Relaxed surfaces of Cs2NiAs2 (Cmcm)

Miller indices refer to the conventional cell with roughly a = 7.2 Å, b = 14.7 Å, c = 6.1 Å. A slab's termination, or an adsorbate's site, needn't be the most stable one. Unless it was free, the lattice is the bulk crystal's, which may come from another functional.

A (100) slab (12 As, 12 Cs and 6 Ni atoms), relaxed in r2SCAN+rVV10:
30
Lattice="6.0907 0 0 0 14.3975 0 0 0 25.9088" pbc="T T F"
As 1.523 1.083 8.243
As 4.568 13.314 8.243
Cs 4.568 2.714 8.493
Cs 1.523 11.684 8.493
Ni 0 0 9.633
Ni 3.045 0 9.633
Cs 1.523 5.425 9.638
Cs 4.568 8.972 9.638
As 1.523 1.478 10.635
As 4.568 12.92 10.635
As 4.568 5.901 11.734
As 1.523 8.496 11.734
Cs 4.568 1.442 12.954
Cs 1.523 4.08 12.954
Ni 0 7.199 12.954
Ni 3.045 7.199 12.954
Cs 4.568 10.318 12.954
Cs 1.523 12.955 12.954
As 4.568 5.901 14.175
As 1.523 8.496 14.175
As 1.523 1.478 15.274
As 4.568 12.92 15.274
Ni 0 0 16.276
Ni 3.045 0 16.276
Cs 1.523 5.425 16.271
Cs 4.568 8.972 16.271
Cs 4.568 2.714 17.416
Cs 1.523 11.684 17.416
As 1.523 1.083 17.666
As 4.568 13.314 17.666

A (100) slab (20 As, 20 Cs and 10 Ni atoms), relaxed in r2SCAN+rVV10 with the first 14 atoms held:
50
Lattice="6.0907 0 0 0 14.3975 0 0 0 33.0266" pbc="T T F"
As 4.568 5.89 14.16
As 1.523 8.508 14.16
As 1.523 1.309 15.308
As 4.568 13.089 15.308
Ni 0 0 16.513
Ni 3.045 0 16.513
Cs 4.568 3.009 16.513
Cs 1.523 5.793 16.513
Cs 4.568 8.604 16.513
Cs 1.523 11.389 16.513
As 1.523 1.309 17.719
As 4.568 13.089 17.719
As 4.568 5.89 18.867
As 1.523 8.508 18.867
As 1.523 1.097 8.324
As 4.568 13.301 8.324
Cs 4.568 2.708 8.512
Cs 1.523 11.69 8.512
Ni 0 0 9.699
Ni 3.045 0 9.699
Cs 1.523 5.353 9.745
Cs 4.568 9.045 9.745
As 1.523 1.493 10.713
As 4.568 12.905 10.713
As 4.568 5.888 11.734
As 1.523 8.509 11.734
Cs 4.568 1.45 12.852
Cs 1.523 12.947 12.852
Ni 0 7.199 12.951
Ni 3.045 7.199 12.951
Cs 1.523 4.127 13.154
Cs 4.568 10.271 13.154
Cs 1.523 4.127 19.873
Cs 4.568 10.271 19.873
Ni 0 7.199 20.076
Ni 3.045 7.199 20.076
Cs 4.568 1.45 20.174
Cs 1.523 12.947 20.174
As 4.568 5.888 21.293
As 1.523 8.509 21.293
As 1.523 1.493 22.314
As 4.568 12.905 22.314
Ni 0 0 23.327
Ni 3.045 0 23.327
Cs 1.523 5.353 23.282
Cs 4.568 9.045 23.282
Cs 4.568 2.708 24.515
Cs 1.523 11.69 24.515
As 1.523 1.097 24.703
As 4.568 13.301 24.703
